Relaxed structures from a DFT study of an O vacancy near the interface of SiO2 on Si0.75Ge0.25(110) strained to Si

They can include metastable forms and reference structures, such as a clean host or a free molecule. Learned potentials proposed many of the starting structures, and made any amorphous part.

A periodic cell (Ge48H12O145Si256), relaxed in HSE06:
461
Lattice="10.8886 11.5491 0 -10.8886 11.5491 0 -0.1192 0.8476 31.2664" pbc="T T T"
Si 1.501 4.172 0.473
Si 1.511 15.653 0.546
Si -2.925 6.096 0.64
Si -9.386 11.901 0.643
Si 1.513 11.861 0.632
Si -2.908 17.643 0.648
Si 2.872 6.078 0.71
Si 1.465 7.935 0.746
Si -8.15 9.913 0.731
Si -2.957 13.724 0.654
Si 7.939 13.726 0.683
Si 2.849 17.608 0.675
Si 1.471 19.488 0.658
Si -4.185 8.046 0.846
Si -2.83 9.948 0.785
Si 2.754 9.89 0.765
Si 8.076 9.954 0.818
Si -4.274 11.788 0.846
Si -8.017 13.815 0.766
Si 2.903 13.759 0.773
Si 6.728 8.049 0.867
Si 6.633 11.78 0.885
Si -4.194 15.705 0.855
Si 6.688 15.699 0.861
Si 0.016 4.151 2.414
Si 0.011 0.326 2.524
Si -1.384 2.225 2.483
Si -1.4 6.044 2.474
Si 0.005 11.863 2.506
Si -1.39 13.763 2.466
Si 0.021 15.681 2.457
Si -1.383 17.588 2.476
Ge 0.004 7.972 2.632
Si -1.362 9.947 2.61
Ge 0.021 19.519 2.578
Si -1.338 21.495 2.624
Si 4.037 6.067 2.736
Si -6.896 9.924 2.713
Si 4.011 9.917 2.739
Si 4.018 17.612 2.711
Ge -5.499 8.008 2.8
Ge 5.41 8.007 2.818
Si -5.551 11.823 2.781
Si 5.354 11.815 2.812
Si 4.044 13.739 2.792
Si -6.857 13.759 2.78
Ge -5.482 15.689 2.825
Ge 5.395 15.689 2.825
Si 1.281 4.179 4.462
Si -2.692 6.057 4.498
Si 1.234 11.828 4.544
Si -2.726 13.755 4.469
Si 8.164 13.764 4.48
Si 1.284 15.721 4.489
Si -2.679 17.604 4.501
Si 2.667 6.061 4.614
Ge -2.713 9.926 4.595
Ge 8.193 9.922 4.607
Si -9.65 11.835 4.554
Si -4.113 11.861 4.615
Si 6.795 11.857 4.634
Ge -8.28 13.768 4.646
Ge 2.609 13.758 4.648
Si 2.666 17.608 4.605
Si 1.302 19.506 4.618
Si -4.065 7.959 4.674
Si 1.3 7.958 4.65
Si 6.84 7.957 4.689
Ge -8.244 9.917 4.65
Ge 2.646 9.915 4.662
Si -4.025 15.692 4.669
Si 6.853 15.694 4.671
Si -0.037 0.255 6.517
Ge -1.42 2.182 6.488
Ge -0.018 4.165 6.479
Si -1.394 6.099 6.465
Si 4.084 6.053 6.508
Si -0.039 11.8 6.509
Ge -1.422 13.725 6.481
Ge -0.019 15.708 6.495
Si -1.387 17.647 6.469
Si 4.081 17.602 6.502
Si -5.456 7.982 6.571
Si -0.034 7.991 6.571
Si 5.438 7.981 6.578
Si -6.803 9.91 6.57
Si -1.383 9.901 6.575
Si 4.09 9.91 6.578
Si -5.432 11.82 6.559
Si 5.464 11.818 6.57
Ge -6.813 13.771 6.59
Ge 4.077 13.765 6.592
Si -5.415 15.705 6.56
Si 5.467 15.704 6.561
Si -0.025 19.539 6.553
Si -1.372 21.449 6.586
Ge -2.768 6.07 8.421
Ge -2.765 17.62 8.422
Si 1.335 4.118 8.47
Ge 2.718 6.061 8.474
Si -4.142 8.015 8.522
Si 1.337 8.007 8.485
Si 6.749 8.016 8.53
Si -8.149 9.882 8.502
Si -2.747 9.907 8.491
Si 2.741 9.881 8.507
Si 8.147 9.906 8.499
Ge -9.541 11.825 8.474
Si -4.099 11.825 8.486
Ge 1.346 11.822 8.469
Si 6.795 11.824 8.496
Si -2.763 13.746 8.466
Si 8.126 13.748 8.472
Si -8.187 13.781 8.53
Si 2.702 13.776 8.531
Si -4.112 15.659 8.494
Si 1.336 15.663 8.479
Si 6.773 15.658 8.495
Ge 2.717 17.609 8.471
Si 1.338 19.556 8.476
Si -1.398 2.194 10.392
Si -0.01 4.09 10.4
Ge -1.343 6.068 10.393
Si 4.079 6.093 10.429
Si 0.018 8.028 10.433
Si -1.377 9.906 10.404
Ge -5.486 11.82 10.439
Si -0.036 11.824 10.433
Ge 5.405 11.819 10.447
Si -1.399 13.741 10.388
Si -0.011 15.638 10.405
Ge -1.341 17.617 10.395
Si 4.077 17.642 10.427
Si 0.02 19.577 10.429
Si -1.375 21.455 10.413
Si -0.036 23.374 10.437
Si -5.459 7.992 10.476
Si 5.431 7.992 10.482
Si -6.854 9.865 10.468
Si 4.036 9.866 10.473
Si -6.88 13.757 10.463
Si 4.01 13.754 10.464
Ge -5.472 15.678 10.457
Ge 5.414 15.678 10.458
Si 1.32 4.104 12.343
Ge 2.677 6.069 12.349
Si -2.755 13.744 12.312
Si 8.133 13.745 12.316
Si 1.32 15.652 12.344
Ge 2.675 17.618 12.349
Ge -2.753 6.056 12.377
Si -4.144 7.995 12.43
Si 1.309 8.025 12.403
Si 6.745 7.996 12.437
Si -8.18 9.903 12.414
Ge -2.728 9.903 12.377
Si 2.708 9.903 12.417
Ge 8.163 9.903 12.388
Si -9.543 11.806 12.354
Si -4.113 11.839 12.394
Si 1.345 11.806 12.351
Si 6.777 11.839 12.402
Si -8.212 13.738 12.389
Si 2.676 13.737 12.389
Si -4.104 15.645 12.408
Si 6.782 15.645 12.408
Ge -2.752 17.606 12.379
Si 1.308 19.575 12.403
Ge -1.364 2.215 14.243
Ge -1.364 13.766 14.24
Si 0.012 4.153 14.288
Si -1.354 6.064 14.297
Ge 4.103 6.066 14.326
Si -0.025 7.98 14.345
Si -5.47 11.826 14.313
Ge 0.018 11.78 14.339
Si 5.42 11.826 14.321
Si -6.833 13.719 14.294
Si 4.056 13.719 14.294
Si -5.464 15.619 14.322
Si 5.422 15.619 14.32
Si 0.01 15.704 14.287
Si -1.355 17.616 14.299
Ge 4.1 17.616 14.329
Si -0.025 19.531 14.35
Ge 0.019 23.328 14.343
Si -5.462 8.036 14.387
Si 5.427 8.036 14.395
Si -6.856 9.921 14.382
Si -1.402 9.862 14.362
Si 4.033 9.921 14.385
Si -1.403 21.412 14.378
Si 1.462 4.095 16.143
Si 1.462 15.647 16.14
Ge -2.811 6.054 16.181
Si -2.812 9.904 16.241
Si -4.129 11.823 16.238
Si 2.78 13.716 16.248
Si 6.745 15.634 16.246
Ge -2.812 17.608 16.183
Si 2.731 6.03 16.259
Si 8.076 9.904 16.262
Si -9.532 11.845 16.331
Si 1.357 11.848 16.326
Si 6.757 11.823 16.251
Si -8.107 13.714 16.253
Ge -2.686 13.74 16.256
Ge 8.204 13.739 16.26
Si -4.144 15.638 16.251
Si 2.728 17.584 16.265
Si -4.2 8.016 16.382
Ge 1.309 7.967 16.352
Si 6.686 8.018 16.395
Si -8.174 9.923 16.369
Si 2.709 9.923 16.368
Ge 1.305 19.523 16.362
Si -1.368 5.932 18.034
Si -1.368 17.488 18.034
Si 0.195 4.19 18.061
Si -1.473 9.963 18.144
Si 0.19 15.743 18.053
Si -1.215 2.323 18.167
Si 4.037 5.975 18.198
Si -0.226 7.968 18.231
Si -5.425 11.791 18.198
Si -0.032 11.811 18.249
Si 5.45 11.789 18.205
Si -6.762 13.723 18.196
Si 4.119 13.725 18.194
Si -1.217 13.874 18.163
Si 5.451 15.648 18.21
Si -5.436 15.651 18.22
Si 4.04 17.522 18.201
Si -0.23 19.523 18.25
Si -1.49 21.518 18.179
Si -0.036 23.355 18.253
Si -5.605 7.937 18.363
Si 5.273 7.939 18.374
Si -6.882 9.974 18.372
Si 3.993 9.973 18.374
O -2.287 5.493 19.333
O -2.29 17.05 19.33
H -7.683 13.713 19.371
H 3.198 13.722 19.368
O -2.249 14.3 19.374
O 8.639 14.294 19.378
O 1.045 4.334 19.481
O -2.364 10.082 19.528
O -4.436 11.73 19.513
O 6.419 11.717 19.534
O 1.04 15.887 19.471
O 3.115 5.952 19.557
O 8.512 10.104 19.568
O -10.034 11.581 19.616
O 0.852 11.589 19.618
O -4.491 15.647 19.577
O 6.394 15.641 19.567
O 3.13 17.482 19.568
O -7.756 10.291 19.745
O -4.791 7.666 19.789
O 6.055 7.666 19.817
O 3.122 10.286 19.75
Si -2.92 4.12 19.915
Si -2.914 15.676 19.916
Si 1.911 5.332 20.423
Si -3.45 10.847 20.435
Si 1.917 16.864 20.424
Si 0.279 7.924 20.509
Si 7.402 10.847 20.471
Si 0.299 19.468 20.525
Si -9.11 10.654 20.57
Si 1.766 10.653 20.573
O 1.019 6.554 20.982
O 1.075 9.254 20.975
O 1.04 18.095 20.992
O 1.1 20.8 20.982
H -1.039 7.954 21.166
H -1.012 19.5 21.198
Si -4.763 8.186 21.314
Si 6.081 8.177 21.346
O -4.242 9.715 21.273
O 6.617 9.703 21.302
O -2.62 4.132 21.473
O -2.761 11.86 21.485
O 8.054 11.879 21.527
O -2.59 15.692 21.471
O 2.486 4.524 21.685
O 2.472 16.019 21.671
O -8.933 11.471 21.941
O -6.237 8.204 21.997
O 4.612 8.182 22.041
O 1.944 11.455 21.953
O -3.866 7.228 22.283
O -3.911 18.758 22.306
O -5.939 15.517 22.538
O 3.082 13.623 22.627
O -7.821 13.665 22.587
O 4.926 15.501 22.561
Si -7.533 15.245 22.735
Si 3.335 15.213 22.744
Si -2.183 4.609 22.929
O -4.252 13.562 22.891
Si -2.163 16.153 22.934
O -1.686 6.158 22.994
Si -3.175 12.372 22.96
Si 7.682 12.368 23.022
O 6.623 13.576 23.029
O -1.711 17.714 23.019
Si -8.824 12.533 23.151
Si 2.056 12.503 23.175
O -0.973 3.693 23.45
Si -2.738 7.303 23.464
Si -4.793 14.932 23.534
O -0.931 15.267 23.456
Si -2.798 18.822 23.498
O 0.684 1.685 23.627
Si -6.416 8.339 23.6
Si 4.415 8.312 23.645
O -2.445 8.905 23.602
O 0.685 13.228 23.637
Si 6.071 14.978 23.592
O -3.888 11.173 23.741
O -2.499 20.417 23.665
O -3.562 4.431 23.779
O 6.97 11.154 23.783
O -1.87 12.823 23.768
O 9.021 12.781 23.798
O -3.532 15.916 23.787
O -7.636 9.307 23.966
O 3.188 9.278 23.988
Si -0.703 2.273 24.178
O -5.03 8.906 24.231
Si -0.695 13.837 24.178
O 4.115 18.426 24.216
O 2.987 4.072 24.275
O 4.042 6.863 24.279
O 5.8 8.894 24.272
O 2.928 15.606 24.27
Si -3.639 9.726 24.37
Si 7.197 9.706 24.416
O 2.616 11.739 24.491
O -8.221 11.785 24.456
H 0.428 20.711 24.815
O 0.818 21.584 24.821
O 0.762 9.987 24.888
O -2.948 6.934 25.045
Si 2.355 10.224 25.001
Si -8.478 10.268 24.959
O -5.517 14.707 24.971
O 5.339 14.839 25.038
H 0.373 9.137 25.089
O -3.051 18.397 25.061
Si -6.916 15.3 25.53
Si 3.891 15.356 25.556
Si 3.611 18.257 25.748
O -0.774 2.54 25.783
Si 3.666 6.616 25.84
O -0.786 14.081 25.784
O -3.261 9.952 25.923
O 2.011 18.524 25.863
O 7.577 9.936 25.967
O 2.072 6.695 26.146
O -0.588 18.693 26.147
O -2.021 4.819 26.243
Si -2.073 6.43 26.309
O -0.509 6.906 26.339
O -1.827 16.431 26.345
O -6.683 16.711 26.297
O 3.997 16.79 26.306
Si -2.072 18.027 26.299
O 2.852 9.943 26.524
O -7.988 10.03 26.49
H -4.191 12.27 26.487
H 6.651 12.27 26.484
O -7.596 14.204 26.481
O 3.266 14.239 26.522
O -6.504 7.844 26.58
O 4.409 7.805 26.63
Si -1.439 3.476 26.923
Si 0.818 18.593 26.949
Si -4.085 10.893 26.967
Si 6.759 10.903 26.992
Si -1.426 14.991 26.958
Si 0.856 6.71 27.228
O -5.542 10.268 27.164
O 5.299 10.277 27.179
Si 4.089 9.244 27.298
Si -6.787 9.279 27.269
O -2.779 7.013 27.636
O 8.219 14.326 27.713
O -2.749 14.356 27.652
O -2.743 18.596 27.65
O 1.434 12.803 27.81
O -9.553 13.002 27.842
Si -8.255 13.953 27.922
O 0.915 17.322 27.913
O 1.013 19.874 27.898
Si 2.676 13.819 27.953
O -0.367 3.875 28.067
O 1.025 8.022 28.165
O -0.392 15.147 28.194
O -3.361 10.851 28.408
O 7.489 10.903 28.432
O 2.208 3.854 28.521
O -0.962 11.967 28.546
Si 0.86 4.766 28.643
O 9.869 12.073 28.581
O -1.177 9.376 28.726
O 2.178 15.158 28.717
O -1.185 21.028 28.712
O -7.007 8.902 28.831
O 3.793 13.058 28.842
Si 0.81 16.01 28.823
O 3.887 8.891 28.864
O -7.199 13.17 28.869
O -3.492 4.947 28.96
Si -3.469 6.544 29.01
Si 0.6 12.037 28.956
Si -10.345 12.181 28.979
Si -3.422 14.923 29.012
Si 7.508 14.904 29.047
O -3.474 16.519 28.951
Si -3.442 18.115 29.017
Si 0.38 20.79 29.047
O -4.975 7.133 29.101
Si 0.361 9.102 29.147
O 1.155 10.516 29.081
Si -1.922 10.773 29.082
Si 8.936 10.85 29.097
O -4.953 14.436 29.093
O 5.993 14.375 29.128
O -4.949 18.7 29.118
O 1.137 22.224 29.076
Si -6.124 7.997 29.849
Si 4.79 8.006 29.878
Si 4.828 13.627 29.941
Si -6.108 13.699 29.932
O 0.657 5.073 30.237
O -2.579 6.992 30.302
O -2.578 14.475 30.331
O -2.554 18.551 30.313
O 0.713 12.78 30.391
O -10.233 12.887 30.43
O 8.358 14.494 30.373
O 0.565 16.401 30.373
O 0.504 20.147 30.521
O 3.766 18.555 30.65
O 3.795 7.02 30.689
O 0.4 8.597 30.675
O -2.045 10.89 30.682
O 8.834 10.925 30.7
O -5.414 12.525 30.798
O 5.511 12.468 30.831
O -5.378 9.003 30.865
O 5.54 9.019 30.882
H 3.566 10.731 30.881
H -7.323 10.775 30.86
O 4.004 14.617 30.918
O -6.904 14.696 30.924
H -5.284 16.604 31.004
H 5.596 16.581 31.009
